Relaxed crystal structures

LiBaVO4 (Cc), relaxed in r2SCAN:
{"group": "Cc", "cell": {"a": 5.472, "b": 8.742, "c": 8.842, "beta": 89.87}, "sites": [["Ba", "4a", 0, 0.0096, 0], ["V", "4a", -0.0123, 0.3174, 0.2743], ["Li", "4a", -0.0095, 0.3446, 0.6702], ["O", "4a", 0.0957, 0.3225, 0.456], ["O", "4a", 0.2244, 0.3035, 0.1494], ["O", "4a", 0.8087, 0.4744, 0.2387], ["O", "4a", 0.8127, 0.1558, 0.26]]}
